Relaxed crystal structures

Sr4Ag2O5 (C2/m), relaxed in HSE06:
{"group": "C2/m", "cell": {"a": 12.406, "b": 3.718, "c": 9.009, "beta": 110.95}, "sites": [["Sr", "4i", 0.664, 0, 0.1022], ["Sr", "4i", 0.9832, 0, 0.2626], ["Ag", "4i", 0.3311, 0, 0.4204], ["O", "2a", 0, 0, 0], ["O", "4i", 0.3167, 0, 0.1778], ["O", "4i", 0.6148, 0, 0.336]]}

SrO2 (C2/c), relaxed in HSE06:
{"group": "C2/c", "cell": {"a": 7.144, "b": 3.867, "c": 7.43, "beta": 117.68}, "sites": [["Sr", "4e", 0, 0.6493, 0.25], ["O", "8f", 0.2588, 0.1543, 0.4189]]}

Sr5O2(AsO4)2 (P4212), relaxed in HSE06:
{"group": "P42_12", "cell": {"a": 7.246, "c": 10.968}, "sites": [["Sr", "4e", 0.21, 0.21, 0], ["Sr", "4f", 0.2855, 0.2855, 0.5], ["Sr", "2c", 0, 0.5, 0.2719], ["As", "4d", 0, 0, 0.245], ["O", "2c", 0, 0.5, 0.0574], ["O", "2c", 0, 0.5, 0.5033], ["O", "8g", 0.1661, 0.9273, 0.1508], ["O", "8g", 0.0619, 0.1701, 0.3427]]}

SrAs2O4 (P21/c), relaxed in HSE06:
{"group": "P2_1/c", "cell": {"a": 4.856, "b": 3.937, "c": 12.059, "beta": 93.78}, "sites": [["Sr", "2a", 0, 0, 0], ["As", "4e", 0.7307, 0.6768, 0.2167], ["O", "4e", 0.7703, 0.4847, 0.0918], ["O", "4e", 0.3849, 0.8629, 0.186]]}

Sr10O(AsO4)6 (P-6), relaxed in HSE06:
{"group": "P-6", "cell": {"a": 10.158, "c": 7.383}, "sites": [["Sr", "3j", 0.2283, 1.0024, 0], ["Sr", "3k", 0.7288, 0.009, 0.5], ["Sr", "2h", "1/3", "2/3", 0.2442], ["Sr", "2i", "2/3", "1/3", 0.2474], ["As", "3j", 0.4135, 0.3812, 0], ["As", "3k", 0.6137, 0.6442, 0.5], ["O", "1a", 0, 0, 0], ["O", "3j", 0.3407, 0.4976, 0], ["O", "3j", 0.6052, 0.4757, 0], ["O", "6l", 0.359, 0.2693, 0.1854], ["O", "3k", 0.6779, 0.5199, 0.5], ["O", "3k", 0.4206, 0.5483, 0.5], ["O", "6l", 0.6738, 0.7619, 0.3206]]}

Sr2O(O2) (I41/amd), relaxed in HSE06:
{"group": "I4_1/amd", "origin": 1, "cell": {"a": 5.05, "c": 11.983}, "sites": [["Sr", "8e", 0, 0, 0.2345], ["O", "4a", 0, 0, 0], ["O", "8e", 0, 0, 0.4396]]}

Sr5O4(O2) (C2/m), relaxed in HSE06:
{"group": "I2/m", "cell": {"a": 8.76, "b": 5.075, "c": 8.146, "beta": 93.43}, "sites": [["Sr", "2b", 0, 0.5, 0], ["Sr", "4i", 0.677, 0, 0.1152], ["Sr", "4i", 0.1057, 0, 0.3017], ["O", "4i", 0.8098, 0, 0.4032], ["O", "4i", 0.4042, 0, 0.2071], ["O", "4i", 0.924, 0, 0.0267]]}

Sr5O4(O2) (C2/m), relaxed in HSEsol:
{"group": "I2/m", "cell": {"a": 8.645, "b": 5.028, "c": 8.06, "beta": 93.3}, "sites": [["Sr", "2b", 0, 0.5, 0], ["Sr", "4i", 0.6764, 0, 0.1154], ["Sr", "4i", 0.1064, 0, 0.3008], ["O", "4i", 0.8091, 0, 0.4034], ["O", "4i", 0.4024, 0, 0.2071], ["O", "4i", 0.924, 0, 0.0278]]}

Sr3AgAsO6 (R-3c), relaxed in HSE06:
{"group": "R-3c", "cell": {"a": 9.445, "c": 11.882}, "sites": [["Sr", "18e", 0.3544, 0, 0.25], ["Ag", "6a", 0, 0, 0.25], ["As", "6b", 0, 0, 0], ["O", "36f", 0.1705, 0.0192, 0.0901]]}

Sr2Ag3AsO6 (C2/m), relaxed in HSE06:
{"group": "C2/m", "cell": {"a": 6.009, "b": 10.591, "c": 6.45, "beta": 109.64}, "sites": [["As", "2a", 0, 0, 0], ["Sr", "4g", 0, 0.3326, 0], ["Ag", "2d", 0.5, 0, 0.5], ["Ag", "4h", 0, 0.1316, 0.5], ["O", "4i", 0.3202, 0, 0.1652], ["O", "8j", 0.9321, 0.1289, 0.1653]]}

Sr5O2(AsO4)2 (P21), relaxed in HSE06:
{"group": "P2_1", "cell": {"a": 7.226, "b": 7.228, "c": 10.816, "beta": 90.74}, "sites": [["Sr", "2a", 0.9543, 0.2513, -0.0203], ["Sr", "2a", 0.5568, 0.7544, -0.0325], ["Sr", "2a", -0.0009, 0.3091, 0.5316], ["Sr", "2a", 0.5067, 0.71, 0.5224], ["Sr", "2a", 0.7254, 0.5155, 0.2504], ["As", "2a", 0.7418, 0.0251, 0.2557], ["As", "2a", 0.7787, 0.0114, 0.7544], ["O", "2a", 0.7422, 0.4863, 0.0285], ["O", "2a", 0.7296, 0.4704, 0.4729], ["O", "2a", 0.791, 0.9738, 0.1063], ["O", "2a", 0.5755, 0.1904, 0.2476], ["O", "2a", 0.9151, 0.1055, 0.3449], ["O", "2a", 0.6654, 0.8374, 0.3321], ["O", "2a", 0.5996, 0.0959, 0.8352], ["O", "2a", 0.8525, 0.8316, 0.839], ["O", "2a", 0.9536, 0.1676, 0.7476], ["O", "2a", 0.723, 0.9664, 0.6046]]}

Sr5O2(AsO4)2 (P21), relaxed in HSEsol:
{"group": "P2_1", "cell": {"a": 7.09, "b": 7.094, "c": 10.773, "beta": 90.42}, "sites": [["Sr", "2a", 0.958, 0.2341, 0.9806], ["Sr", "2a", 0.5554, 0.7513, 0.9683], ["Sr", "2a", 1.0095, 0.2975, 0.5294], ["Sr", "2a", 0.4991, 0.7014, 0.5225], ["Sr", "2a", 0.7267, 0.5098, 0.2501], ["As", "2a", 0.7377, 0.0185, 0.2554], ["As", "2a", 0.7781, 0.0081, 0.7545], ["O", "2a", 0.7489, 0.483, 0.0283], ["O", "2a", 0.7379, 0.4707, 0.4725], ["O", "2a", 0.7873, 0.9632, 0.1064], ["O", "2a", 0.5708, 0.1879, 0.2463], ["O", "2a", 0.9115, 0.1004, 0.3453], ["O", "2a", 0.6566, 0.8319, 0.3344], ["O", "2a", 0.5981, 0.0914, 0.8389], ["O", "2a", 0.8567, 0.827, 0.8386], ["O", "2a", 0.954, 0.1677, 0.7462], ["O", "2a", 0.7181, 0.9621, 0.6055]]}

Sr5O2(AsO3)(AsO4) (P21), relaxed in HSE06:
{"group": "P2_1", "cell": {"a": 7.109, "b": 7.136, "c": 10.865, "beta": 90.49}, "sites": [["Sr", "2a", 0.9474, 0.2513, 0.9605], ["Sr", "2a", 0.5415, 0.7692, 0.9781], ["Sr", "2a", 1, 0.303, 0.5363], ["Sr", "2a", 0.5024, 0.7225, 0.5218], ["Sr", "2a", 0.7058, 0.5299, 0.2519], ["As", "2a", 0.7385, 0.0356, 0.2512], ["As", "2a", 0.7977, 0.974, 0.7524], ["O", "2a", 0.7585, 0.5119, 0.0253], ["O", "2a", 0.7395, 0.4881, 0.472], ["O", "2a", 0.7883, 0.9793, 0.1026], ["O", "2a", 0.5711, 0.2041, 0.2405], ["O", "2a", 0.9196, 0.1136, 0.3355], ["O", "2a", 0.6504, 0.8515, 0.3278], ["O", "2a", 0.6305, 0.0812, 0.851], ["O", "2a", 0.9653, 0.1551, 0.7461], ["O", "2a", 0.711, 0.9918, 0.6011]]}

Sr5As2O8 (Pmn21), relaxed in HSE06:
{"group": "Pmn2_1", "cell": {"a": 11.512, "b": 6.887, "c": 6.845}, "sites": [["Sr", "2a", 0, 0.165, 0], ["Sr", "4b", 0.1978, 0.5229, 0.1668], ["Sr", "4b", 0.2111, 0.9858, 0.6442], ["As", "2a", 0, 0.2825, 0.4815], ["As", "2a", 0, 0.7019, 0.8754], ["O", "2a", 0, 0.0873, 0.6448], ["O", "2a", 0, 0.5193, 0.0541], ["O", "4b", 0.1212, 0.8335, 0.9646], ["O", "4b", 0.122, 0.2157, 0.338], ["O", "4b", 0.2242, 0.2646, 0.9126]]}

Sr10O4(AsO3)3(AsO4) (P1), relaxed in HSE06:
{"group": "P1", "cell": {"a": 7.018, "b": 7.053, "c": 11.026, "alpha": 90.05, "beta": 89.72, "gamma": 90.12}, "sites": [["Sr", "1a", 0.9474, 0.2513, 0.9605], ["Sr", "1a", 0.0399, 0.7496, 0.036], ["Sr", "1a", 0.5225, 0.7599, 0.967], ["Sr", "1a", 0.4553, 0.2671, 0.0249], ["Sr", "1a", -0.0061, 0.2874, 0.5313], ["Sr", "1a", -0.0113, 0.8041, 0.4474], ["Sr", "1a", 0.4925, 0.7243, 0.5319], ["Sr", "1a", 0.4837, 0.2337, 0.4791], ["Sr", "1a", 0.6906, 0.5401, 0.2502], ["Sr", "1a", 0.2975, 0.0596, 0.7495], ["As", "1a", 0.7238, 0.0407, 0.2516], ["As", "1a", 0.2139, 0.5617, 0.751], ["As", "1a", 0.7948, 0.9826, 0.7466], ["As", "1a", 0.1929, 0.4797, 0.2465], ["O", "1a", 0.7539, 0.5141, 0.0256], ["O", "1a", 0.2296, 0.0149, 0.9717], ["O", "1a", 0.7473, 0.5046, 0.4733], ["O", "1a", 0.2408, 0.9928, 0.5316], ["O", "1a", 0.7672, 0.9832, 0.1042], ["O", "1a", 0.2294, 0.4724, 0.9014], ["O", "1a", 0.5567, 0.2132, 0.2468], ["O", "1a", 0.4052, 0.7218, 0.756], ["O", "1a", 0.9133, 0.1163, 0.3298], ["O", "1a", 0.6371, 0.8591, 0.3334], ["O", "1a", 0.3139, 0.3885, 0.656], ["O", "1a", 0.6301, 0.08, 0.852], ["O", "1a", 0.3631, 0.5868, 0.1494], ["O", "1a", 0.9597, 0.1692, 0.7455], ["O", "1a", 0.0221, 0.6625, 0.2468], ["O", "1a", 0.6994, 1.0145, 0.6005], ["O", "1a", 0.274, 0.5078, 0.3966]]}

Sr5O2(AsO3)(AsO4) (P1), relaxed in HSEsol:
{"group": "P1", "cell": {"a": 6.967, "b": 6.993, "c": 10.883, "alpha": 90.55, "beta": 89.67, "gamma": 90.22}, "sites": [["Sr", "1a", 0.945, 0.248, 0.966], ["Sr", "1a", 0.0267, 0.7423, 0.0198], ["Sr", "1a", 0.5188, 0.7574, 0.9602], ["Sr", "1a", 0.4342, 0.2599, 0.0274], ["Sr", "1a", 0.9973, 0.2861, 0.5281], ["Sr", "1a", 0.9679, 0.8098, 0.4565], ["Sr", "1a", 0.4866, 0.7153, 0.5255], ["Sr", "1a", 0.4895, 0.2206, 0.4746], ["Sr", "1a", 0.7188, 0.5209, 0.2434], ["Sr", "1a", 0.2975, 0.0585, 0.7455], ["As", "1a", 0.7199, 0.0298, 0.2486], ["As", "1a", 0.2145, 0.5602, 0.7444], ["As", "1a", 0.796, 0.9801, 0.7466], ["As", "1a", 0.2081, 0.5207, 0.2409], ["O", "1a", 0.7488, 0.5158, 0.0186], ["O", "1a", 0.2288, -0.0021, 0.9615], ["O", "1a", 0.7502, 0.5027, 0.4693], ["O", "1a", 0.2416, 0.9841, 0.5272], ["O", "1a", 0.7706, 0.9763, 0.1004], ["O", "1a", 0.2328, 0.4735, 0.8956], ["O", "1a", 0.5526, 0.2038, 0.243], ["O", "1a", 0.4065, 0.7203, 0.7473], ["O", "1a", 0.8958, 0.1122, 0.3384], ["O", "1a", 0.6352, 0.8423, 0.327], ["O", "1a", 0.3143, 0.3866, 0.6462], ["O", "1a", 0.6261, 0.0775, 0.8489], ["O", "1a", 0.3936, 0.5981, 0.1555], ["O", "1a", 0.9588, 0.1693, 0.7423], ["O", "1a", 0.0369, 0.6915, 0.2454], ["O", "1a", 0.7026, 0.0008, 0.5969], ["O", "1a", 0.2645, 0.481, 0.389], ["O", "1a", 0.1188, 0.3394, 0.1589]]}

Sr20O8(AsO3)5(AsO4)3 (P1), relaxed in HSEsol:
{"group": "P1", "cell": {"a": 9.822, "b": 9.871, "c": 10.91, "alpha": 90.43, "beta": 89.99, "gamma": 89.7}, "sites": [["Sr", "1a", 0.5965, 0.6515, 0.964], ["Sr", "1a", 0.0918, 0.1569, 0.9515], ["Sr", "1a", 0.3891, 0.3555, 0.0288], ["Sr", "1a", 0.8838, 0.862, 0.0158], ["Sr", "1a", 0.6345, 0.125, 0.9571], ["Sr", "1a", 0.1395, 0.6193, 0.9577], ["Sr", "1a", 0.3566, 0.9099, 0.0153], ["Sr", "1a", 0.8466, 0.4149, 0.0248], ["Sr", "1a", 0.637, 0.6484, 0.5243], ["Sr", "1a", 0.1417, 0.1472, 0.5218], ["Sr", "1a", 0.8864, 0.9235, 0.4485], ["Sr", "1a", 0.3891, 0.4154, 0.446], ["Sr", "1a", 0.598, 0.1193, 0.522], ["Sr", "1a", 0.1015, 0.6182, 0.5248], ["Sr", "1a", 0.3543, 0.8718, 0.4707], ["Sr", "1a", 0.8533, 0.3718, 0.4706], ["Sr", "1a", 0.6111, 0.9222, 0.2396], ["Sr", "1a", 0.1154, 0.4179, 0.2431], ["Sr", "1a", 0.1761, 0.8834, 0.7413], ["Sr", "1a", 0.677, 0.3848, 0.742], ["As", "1a", 0.3733, 0.6604, 0.246], ["As", "1a", 0.8772, 0.1609, 0.2426], ["As", "1a", 0.3829, 0.1767, 0.741], ["As", "1a", 0.8856, 0.6775, 0.7423], ["As", "1a", 0.8853, 0.094, 0.7381], ["As", "1a", 0.3873, 0.5955, 0.743], ["As", "1a", 0.331, 0.1456, 0.2388], ["As", "1a", 0.8589, 0.6617, 0.2349], ["O", "1a", 0.6284, 0.8871, 0.0151], ["O", "1a", 0.1315, 0.382, 0.0196], ["O", "1a", 0.1147, 0.8973, 0.9604], ["O", "1a", 0.6144, 0.3869, 0.9592], ["O", "1a", 0.6255, 0.881, 0.464], ["O", "1a", 0.12, 0.3805, 0.4666], ["O", "1a", 0.6119, 0.3775, 0.5249], ["O", "1a", 0.1101, 0.8764, 0.5236], ["O", "1a", 0.8704, 0.1113, 0.0941], ["O", "1a", 0.3698, 0.6056, 0.0989], ["O", "1a", 0.347, 0.1251, 0.8925], ["O", "1a", 0.8506, 0.6223, 0.8924], ["O", "1a", 0.3773, 0.831, 0.2371], ["O", "1a", 0.8797, 0.3317, 0.2399], ["O", "1a", 0.5597, 0.1624, 0.7452], ["O", "1a", 0.0624, 0.6603, 0.7468], ["O", "1a", 0.5022, 0.6091, 0.3338], ["O", "1a", 0.0109, 0.1073, 0.3234], ["O", "1a", 0.7422, 0.1121, 0.3244], ["O", "1a", 0.2364, 0.6142, 0.3268], ["O", "1a", 0.3487, 0.0372, 0.6461], ["O", "1a", 0.8493, 0.543, 0.6422], ["O", "1a", 0.3505, 0.7284, 0.8468], ["O", "1a", 0.8511, 0.2268, 0.8422], ["O", "1a", 0.5636, 0.6094, 0.7404], ["O", "1a", 0.0621, 0.108, 0.7346], ["O", "1a", 0.3516, 0.6563, 0.5952], ["O", "1a", 0.8509, 0.1531, 0.5895], ["O", "1a", 0.9935, 0.6168, 0.1476], ["O", "1a", 0.8514, 0.8328, 0.2383], ["O", "1a", 0.8736, 0.6141, 0.3825], ["O", "1a", 0.7271, 0.6046, 0.1549], ["O", "1a", 0.4704, 0.1108, 0.1428], ["O", "1a", 0.3443, 0.3227, 0.2436], ["O", "1a", 0.3819, 0.1136, 0.39]]}

Sr5O2(AsO3)(AsO4) (P21), relaxed in HSEsol:
{"group": "P2_1", "cell": {"a": 6.977, "b": 6.975, "c": 21.784, "beta": 89.59}, "sites": [["Sr", "2a", 0.9628, 0.2315, 0.9915], ["Sr", "2a", 0.552, 0.7559, 0.9832], ["Sr", "2a", 0.7278, 0.5123, 0.1257], ["Sr", "2a", 0.0073, 0.2762, 0.2659], ["Sr", "2a", 0.9783, 0.801, 0.2302], ["Sr", "2a", 0.495, 0.7057, 0.2671], ["Sr", "2a", 0.4972, 0.2136, 0.2408], ["Sr", "2a", 0.3048, 0.051, 0.3767], ["Sr", "2a", 0.9552, 0.234, 0.4814], ["Sr", "2a", 0.5304, 0.7475, 0.4847], ["As", "2a", 0.7248, 0.0228, 0.1275], ["As", "2a", 0.2208, 0.5205, 0.1223], ["As", "2a", 0.2196, 0.5499, 0.3762], ["As", "2a", 0.8024, 0.967, 0.3748], ["O", "2a", 0.752, 0.4877, 0.0151], ["O", "2a", 0.7589, 0.4934, 0.2386], ["O", "2a", 0.2498, 0.9764, 0.2671], ["O", "2a", 0.2356, 0.0001, 0.4869], ["O", "2a", 0.7724, 0.9713, 0.0531], ["O", "2a", 0.5563, 0.1963, 0.1257], ["O", "2a", 0.9041, 0.1071, 0.1701], ["O", "2a", 0.6458, 0.8336, 0.1674], ["O", "2a", 0.4057, 0.5993, 0.0797], ["O", "2a", 0.1383, 0.337, 0.0811], ["O", "2a", 0.0439, 0.6856, 0.1243], ["O", "2a", 0.2752, 0.4784, 0.1965], ["O", "2a", 0.2387, 0.4508, 0.4502], ["O", "2a", 0.4107, 0.711, 0.3789], ["O", "2a", 0.3204, 0.3815, 0.3253], ["O", "2a", 0.6337, 0.0713, 0.4247], ["O", "2a", 0.9668, 0.1553, 0.3726], ["O", "2a", 0.7122, 0.9901, 0.2999]]}

Sr5O2(AsO3)(AsO4) (P21), relaxed in HSE06:
{"group": "P2_1", "cell": {"a": 7.081, "b": 7.077, "c": 21.943, "beta": 89.69}, "sites": [["Sr", "2a", 0.9627, 0.2327, 0.9916], ["Sr", "2a", 0.5524, 0.7477, 0.9829], ["Sr", "2a", 0.7262, 0.5089, 0.1258], ["Sr", "2a", 0.0017, 0.2722, 0.2663], ["Sr", "2a", 0.9817, 0.7972, 0.2292], ["Sr", "2a", 0.4976, 0.7018, 0.267], ["Sr", "2a", 0.4914, 0.2081, 0.2409], ["Sr", "2a", 0.3, 0.0411, 0.3767], ["Sr", "2a", 0.9545, 0.2315, 0.4809], ["Sr", "2a", 0.5326, 0.7393, 0.4846], ["As", "2a", 0.727, 0.019, 0.1275], ["As", "2a", 0.2214, 0.5137, 0.122], ["As", "2a", 0.2202, 0.542, 0.3765], ["As", "2a", 0.7975, 0.9629, 0.3744], ["O", "2a", 0.7525, 0.4846, 0.0154], ["O", "2a", 0.7582, 0.4892, 0.2388], ["O", "2a", 0.2503, 0.9696, 0.2666], ["O", "2a", 0.2341, -0.0045, 0.4873], ["O", "2a", 0.7729, 0.9697, 0.0531], ["O", "2a", 0.5607, 0.191, 0.1262], ["O", "2a", 0.9066, 0.0998, 0.1696], ["O", "2a", 0.6488, 0.8302, 0.1665], ["O", "2a", 0.4044, 0.5937, 0.0802], ["O", "2a", 0.1435, 0.3295, 0.0815], ["O", "2a", 0.0447, 0.6754, 0.1237], ["O", "2a", 0.2749, 0.4735, 0.1962], ["O", "2a", 0.2381, 0.4455, 0.4506], ["O", "2a", 0.4091, 0.702, 0.3788], ["O", "2a", 0.3168, 0.3726, 0.3263], ["O", "2a", 0.6293, 0.0659, 0.4236], ["O", "2a", 0.9631, 0.147, 0.3727], ["O", "2a", 0.7106, 0.9863, 0.2994]]}
